Relaxed point defects in SbAs3Se6 (P21/m)

Each is one defect in a periodic cell, named by the atoms that it adds and removes. Nearby atoms may have rearranged, and its site needn't be the most stable one. Unless it was free, the lattice is the bulk crystal's, which may come from another functional.

Se in place of one Sb atom (As18Sb5Se37, charge +1), loosely relaxed in r2SCAN+rVV10:
60
Lattice="0 -11.426 0 -11.6417 0 0.0187 3.5917 0 -11.5815" pbc="T T T"
Se 1.892 -4.773 -11.571
Se 1.916 -0.95 -11.556
Se 1.921 -8.575 -11.547
As -0.809 -8.564 -10.905
As -0.827 -4.759 -10.936
As -0.81 -0.945 -10.909
Se -3.293 -8.556 -10.274
Se -3.316 -4.762 -10.273
Se -3.291 -0.952 -10.269
As 2.072 -10.484 -9.904
As 2.111 -6.672 -9.913
As 2.12 -2.867 -9.926
Se -0.217 -10.48 -9.09
Se -0.122 -6.707 -9.013
Se -0.106 -2.822 -9.012
Se -6.244 -10.493 -8.285
Se -6.208 -6.707 -8.157
Se -6.202 -2.848 -8.155
Se -9.229 -8.671 -7.338
As -4.549 -8.507 -7.279
Se -9.144 -4.793 -7.253
As -4.667 -4.779 -7.325
As -4.548 -1.04 -7.286
Se -9.212 -0.917 -7.344
Se -2.698 -6.684 -6.594
Se -2.707 -2.864 -6.587
Se -7.805 -10.519 -6.496
Se -2.58 -10.478 -6.534
Sb -7.748 -6.744 -5.969
Sb -7.732 -2.866 -5.968
Sb -0.056 -4.72 -5.607
Sb -0.224 -8.55 -5.524
Sb -0.25 -0.892 -5.534
Se -5.535 -8.628 -5.087
Se -5.621 -4.771 -5.083
Se -5.528 -0.901 -5.094
As -3.517 -10.46 -4.325
Se 1.148 -10.448 -4.29
As -3.479 -6.655 -4.311
Se 1.163 -6.632 -4.26
As -3.488 -2.852 -4.308
Se 1.155 -2.806 -4.271
Se -1.916 -4.758 -3.537
Se -1.934 -0.99 -3.452
Se -1.936 -8.521 -3.449
Se -7.804 -8.567 -2.402
Se -7.832 -4.741 -2.407
Se -7.8 -0.936 -2.391
As -10.129 -4.74 -1.659
As -10.097 -8.557 -1.646
As -10.096 -0.938 -1.643
Se -4.742 -10.47 -1.164
Se -4.737 -6.616 -1.147
Se -4.743 -2.893 -1.149
As -7.201 -10.469 -0.529
As -7.221 -6.654 -0.523
As -7.224 -2.849 -0.526
Se -9.993 -10.463 0.003
Se -9.995 -6.647 -0.012
Se -10.001 -2.844 -0.003

Se in place of one Sb atom (As18Sb5Se37, charge -1), loosely relaxed in r2SCAN+rVV10:
60
Lattice="0 -11.426 0 -11.6417 0 0.0187 3.5917 0 -11.5815" pbc="T T T"
Se 1.942 -1.028 -11.411
As -0.878 -8.649 -11.009
As -0.746 -4.847 -11.042
As -0.884 -1.027 -11.02
Se -3.326 -8.619 -10.327
Se -3.328 -4.832 -10.349
Se -3.34 -1.028 -10.34
As 2.1 -6.763 -10.045
As 2.036 -10.527 -9.861
As 2.002 -2.789 -9.615
Se -0.178 -6.777 -9.153
Se -0.363 -3.051 -9.179
Se -0.274 -10.547 -9.112
Se -6.13 -2.754 -8.162
Se -6.132 -6.634 -8.101
Se -6.197 -10.245 -8.049
Se 2.161 -1.27 -7.665
Se -9.208 -8.6 -7.297
As -4.487 -8.467 -7.267
Se -9.133 -4.827 -7.277
As -4.631 -4.7 -7.252
As -4.539 -0.953 -7.189
Se -2.501 -10.414 -6.484
Se -2.46 -6.506 -6.514
Se -2.67 -2.739 -6.538
Se -7.751 -10.196 -6.263
Sb -7.919 -2.766 -6.13
Sb -7.823 -6.694 -5.985
Sb -0.254 -8.508 -5.544
Sb -0.213 -4.666 -5.51
Sb -0.197 -0.887 -5.52
Se -5.243 -8.419 -4.978
Se -5.531 -4.686 -5.026
Se -5.462 -0.778 -5.001
As -3.45 -10.41 -4.266
Se 1.205 -10.418 -4.34
As -3.472 -6.647 -4.306
Se 1.155 -6.578 -4.277
Se 1.263 -2.749 -4.26
As -3.42 -2.759 -4.229
Se -1.843 -8.454 -3.41
Se -1.823 -4.534 -3.421
Se -1.856 -0.894 -3.386
Se -7.917 -8.633 -2.448
Se -7.874 -4.821 -2.449
Se -7.885 -0.975 -2.436
As -10.18 -4.834 -1.68
As -10.163 -1.021 -1.684
As -10.186 -8.64 -1.645
Se -4.794 -10.599 -1.253
Se -4.819 -6.844 -1.329
Se -4.761 -2.943 -1.251
As -7.268 -10.582 -0.6
As -7.222 -6.747 -0.607
As -7.248 -3 -0.547
Se -1.743 -5.022 -0.087
Se -9.986 -10.543 0.007
Se -1.705 -8.742 -0.011
Se -10.02 -6.718 -0.02
Se -10.011 -2.94 -0.04

Se in place of one Sb atom (As18Sb5Se37, atomic moments summing to 0.7 μB), loosely relaxed in r2SCAN+rVV10:
60
Lattice="0 -11.426 0 -11.6417 0 0.0187 3.5917 0 -11.5815" pbc="T T T"
Se 1.896 -8.646 -11.576
Se 1.93 -0.989 -11.456
As -0.841 -8.594 -10.959
As -0.791 -4.77 -10.976
As -0.859 -0.972 -10.961
Se -3.314 -8.584 -10.297
Se -3.315 -4.792 -10.314
Se -3.319 -0.984 -10.307
As 2.12 -6.698 -9.993
As 2.06 -10.494 -9.868
As 2.039 -2.828 -9.751
Se -0.238 -10.516 -9.093
Se -0.14 -6.731 -9.097
Se -0.28 -2.955 -9.102
Se -6.158 -2.788 -8.173
Se -6.204 -10.363 -8.143
Se -6.146 -6.672 -8.147
Se 2.246 -1.178 -7.585
Se -9.19 -8.609 -7.327
As -4.507 -8.486 -7.269
Se -9.13 -4.821 -7.285
As -4.631 -4.727 -7.283
As -4.556 -0.99 -7.231
Se -2.576 -6.594 -6.557
Se -2.528 -10.445 -6.511
Se -2.678 -2.814 -6.547
Se -7.79 -10.286 -6.387
Sb -7.879 -2.792 -6.1
Sb -7.735 -6.667 -5.982
Sb -0.196 -0.904 -5.574
Sb -0.24 -8.534 -5.538
Sb -0.163 -4.707 -5.515
Se -5.58 -4.731 -5.06
Se -5.356 -8.513 -5.01
Se -5.476 -0.838 -5.036
As -3.474 -10.454 -4.298
Se 1.195 -10.446 -4.348
As -3.494 -6.662 -4.315
Se 1.179 -6.618 -4.267
As -3.436 -2.78 -4.251
Se 1.218 -2.79 -4.276
Se -1.866 -4.651 -3.456
Se -1.876 -8.489 -3.436
Se -1.871 -0.953 -3.421
Se -7.854 -8.6 -2.437
Se -7.832 -4.781 -2.433
Se -7.827 -0.954 -2.424
As -10.136 -8.593 -1.654
As -10.137 -4.781 -1.686
As -10.113 -0.969 -1.668
Se -4.772 -10.527 -1.209
Se -4.778 -6.73 -1.229
Se -4.747 -2.908 -1.203
As -7.24 -10.507 -0.569
As -7.225 -6.693 -0.563
As -7.234 -2.904 -0.546
Se -10 -10.498 0.001
Se -10.021 -6.676 -0.032
Se -1.718 -4.862 -0.012
Se -10.002 -2.886 -0.036
